Relaxed crystal structures

Ba3V2O7 (I4/mmm), relaxed in r2SCAN:
{"group": "I4/mmm", "cell": {"a": 3.961, "c": 21.063}, "sites": [["Ba", "2a", 0, 0, 0], ["Ba", "4e", 0, 0, 0.1824], ["V", "4e", 0, 0, 0.4068], ["O", "2b", 0, 0, 0.5], ["O", "4e", 0, 0, 0.3159], ["O", "8g", 0, 0.5, 0.0934]]}

Ba2YFeO5 (P21/c), relaxed in r2SCAN:
{"group": "P2_1/c", "cell": {"a": 7.821, "b": 6.079, "c": 14.599, "beta": 120.34}, "sites": [["Ba", "4e", 0.1107, 0.242, 0.1169], ["Ba", "4e", 0.3673, 0.7386, 0.3476], ["Y", "4e", 0.1391, 0.2517, 0.8697], ["Fe", "4e", 0.3415, 0.7362, 0.084], ["O", "4e", 0.0291, 0.551, 0.7751], ["O", "4e", 0.1569, 0.7356, 0.6301], ["O", "4e", 0.2578, 0.5479, 0.4769], ["O", "4e", 0.29, 0.0436, 0.5206], ["O", "4e", 0.3863, 0.235, 0.8216]]}

BaGd2ZnO5 (Pnma), relaxed in r2SCAN:
{"group": "Pnma", "cell": {"a": 12.468, "b": 5.768, "c": 7.15}, "sites": [["Ba", "4c", 0.0998, 0.25, 0.0764], ["Gd", "4c", 0.2075, 0.25, 0.6189], ["Gd", "4c", 0.4254, 0.25, 0.8987], ["Zn", "4c", 0.3498, 0.25, 0.3087], ["O", "4c", 0.4006, 0.25, 0.5699], ["O", "8d", 0.0654, 0.5049, 0.668], ["O", "8d", 0.2248, 0.0035, 0.3551]]}

BaGd2NiO5 (Immm), relaxed in r2SCAN:
{"group": "Immm", "cell": {"a": 3.793, "b": 5.821, "c": 11.456}, "sites": [["Ba", "2a", 0, 0, 0], ["Gd", "4j", 0.5, 0, 0.2973], ["Ni", "2c", 0.5, 0.5, 0], ["O", "2d", 0.5, 0, 0.5], ["O", "8l", 0, 0.2407, 0.353]]}

BaLa2ZnO5 (Pnma), relaxed in r2SCAN:
{"group": "Pnma", "cell": {"a": 12.902, "b": 5.957, "c": 7.394}, "sites": [["Ba", "4c", 0.0956, 0.25, 0.0767], ["La", "4c", 0.2074, 0.25, 0.6163], ["La", "4c", 0.4256, 0.25, 0.8942], ["Zn", "4c", 0.3506, 0.25, 0.3069], ["O", "4c", 0.403, 0.25, 0.5583], ["O", "8d", 0.0644, 0.5108, 0.6742], ["O", "8d", 0.2239, 0.0099, 0.3454]]}

BaLu2ZnO5 (Pnma), relaxed in r2SCAN:
{"group": "Pnma", "cell": {"a": 12.152, "b": 5.637, "c": 6.969}, "sites": [["Ba", "4c", 0.1012, 0.25, 0.0785], ["Lu", "4c", 0.2077, 0.25, 0.6209], ["Lu", "4c", 0.4256, 0.25, 0.9011], ["Zn", "4c", 0.3493, 0.25, 0.3093], ["O", "4c", 0.398, 0.25, 0.5789], ["O", "8d", 0.0659, 0.5005, 0.6639], ["O", "8d", 0.2248, -0.0005, 0.3617]]}
